Relaxed surfaces of CuGaZn2Te4 (I-42m)

Miller indices refer to the conventional cell with roughly a = 6.1 Å, c = 12.1 Å. A slab's termination, or an adsorbate's site, needn't be the most stable one. Unless it was free, the lattice is the bulk crystal's, which may come from another functional.

A (110) slab (3 Cu, 3 Ga, 12 Te and 6 Zn atoms), relaxed in r2SCAN with the first 8 atoms held:
24
Lattice="7.4254 0 0 -2.4559 7.0075 0 0 0 25.0388" pbc="T T F"
Ga 0 0 11.425
Te 0.053 2.645 11.425
Cu 2.485 3.504 11.425
Te 2.491 6.083 11.425
Te 3.698 2.644 13.533
Zn 3.713 0 13.573
Zn -1.228 3.504 13.573
Te -1.243 6.147 13.613
Te -0.069 2.653 6.955
Te 2.442 6.195 6.955
Cu 7.053 0.264 7.703
Ga 2.131 3.755 7.687
Zn -1.175 3.474 9.205
Zn 1.303 6.967 9.205
Te -1.217 6.129 9.268
Te 3.743 2.612 9.355
Te 0.01 2.527 15.702
Ga 2.46 3.521 15.721
Te 2.588 6.163 15.702
Cu -2.32 6.911 15.871
Zn 3.278 0.167 17.302
Zn 5.896 3.858 17.302
Te 3.62 2.699 17.928
Te -1.357 6.228 18.17

A (102) slab (5 Cu, 5 Ga, 20 Te and 10 Zn atoms), relaxed in r2SCAN:
40
Lattice="6.0746 0 0 0 17.1566 0 0 0 22.917" pbc="T T F"
Te 1.492 12.864 6.901
Te 1.5 0.012 6.966
Te 1.444 8.575 7.018
Te 1.517 4.235 7.058
Cu 2.626 10.74 7.647
Zn 2.689 14.957 7.701
Ga 2.719 2.067 7.801
Zn 2.699 6.469 7.756
Ga 0.101 8.636 9.246
Te 4.624 10.757 9.188
Zn 0.215 12.848 9.153
Cu 0.225 17.127 9.24
Zn 0.081 4.289 9.31
Te 4.735 15.05 9.298
Te 4.72 2.058 9.416
Te 4.652 6.444 9.411
Zn 3.136 10.752 11.342
Te 1.621 8.564 11.442
Te 1.597 17.119 11.448
Te 1.621 4.291 11.475
Cu 3.081 6.427 11.459
Te 1.597 12.892 11.469
Ga 3.217 15.006 11.459
Zn 3.136 2.103 11.575
Te 4.652 6.411 13.506
Te 4.72 10.797 13.501
Zn 0.081 8.566 13.607
Te 4.735 14.962 13.619
Te 4.624 2.098 13.729
Ga 0.101 4.219 13.671
Cu 0.225 12.885 13.677
Zn 0.215 0.007 13.764
Ga 2.719 10.788 15.116
Zn 2.699 6.386 15.161
Zn 2.689 15.055 15.216
Cu 2.626 2.115 15.27
Te 1.444 4.28 15.899
Te 1.517 8.62 15.859
Te 1.5 12.843 15.951
Te 1.492 17.147 16.016

A (001) slab (3 Cu, 3 Ga, 12 Te and 6 Zn atoms), relaxed in r2SCAN:
24
Lattice="6.0746 0 0 0 6.0746 0 0 0 32.4308" pbc="T T F"
Zn 0 3.037 8.499
Te 4.375 1.293 8.588
Te 1.699 4.781 8.588
Cu 3.037 3.037 10.049
Ga 0 0 10.193
Te 1.55 1.583 11.645
Te 4.525 4.491 11.645
Zn 3.037 0 13.166
Zn 0 3.037 13.208
Te 4.581 1.483 14.729
Te 1.494 4.592 14.729
Cu 0 0 16.215
Ga 3.037 3.037 16.215
Te 1.494 1.483 17.701
Te 4.581 4.592 17.701
Zn 0 3.037 19.222
Zn 3.037 0 19.264
Te 4.525 1.583 20.785
Te 1.55 4.491 20.785
Ga 0 0 22.237
Cu 3.037 3.037 22.382
Te 1.699 1.293 23.843
Te 4.375 4.781 23.843
Zn 0 3.037 23.932

A (101) slab (6 Cu, 6 Ga, 24 Te and 12 Zn atoms), relaxed in r2SCAN with the first 22 atoms held:
48
Lattice="7.4254 0 0 -2.4559 11.0863 0 0 0 30.5504" pbc="T T F"
Te -0.053 1.657 11.895
Te 2.432 7.2 11.895
Cu 4.941 1.114 12.56
Cu 0 6.657 12.56
Te 3.728 3.291 13.226
Te -1.213 8.834 13.226
Zn 1.228 2.778 13.918
Zn 3.713 8.321 13.918
Te -0.006 5.027 14.559
Te 2.479 10.57 14.559
Ga 4.941 4.442 15.275
Ga 0 9.985 15.275
Te 1.243 1.138 15.992
Te 3.728 6.681 15.992
Zn 6.169 0.563 16.633
Zn 1.228 6.107 16.633
Te 4.888 2.77 17.325
Te -0.053 8.314 17.325
Cu 2.456 2.228 17.99
Cu 4.941 7.771 17.99
Te 1.243 4.404 18.656
Te 3.728 9.948 18.656
Te 6.194 2.512 7.645
Te 1.401 7.894 7.586
Cu 7.011 0.29 8.075
Zn -0.65 7.316 8.887
Zn 4.053 1.955 9.006
Te 2.469 3.99 8.997
Te 5 9.283 9.193
Ga 0.074 3.297 9.814
Ga 2.444 8.759 9.753
Te -1.218 5.498 10.608
Te 1.295 11.042 10.591
Zn 3.629 4.97 11.152
Zn -1.237 10.548 11.213
Zn 1.243 9.432 19.332
Zn 6.206 3.826 19.402
Te 4.857 6.098 19.948
Te 2.416 0.567 19.962
Ga 7.326 0.094 20.722
Ga 2.407 5.397 20.806
Te 1.114 7.686 21.351
Zn 3.647 2.176 21.584
Te 6.23 2.317 21.555
Zn -1.516 7.69 21.646
Cu 2.928 8.801 22.495
Te 2.47 3.986 22.909
Te 5.103 9.725 22.96
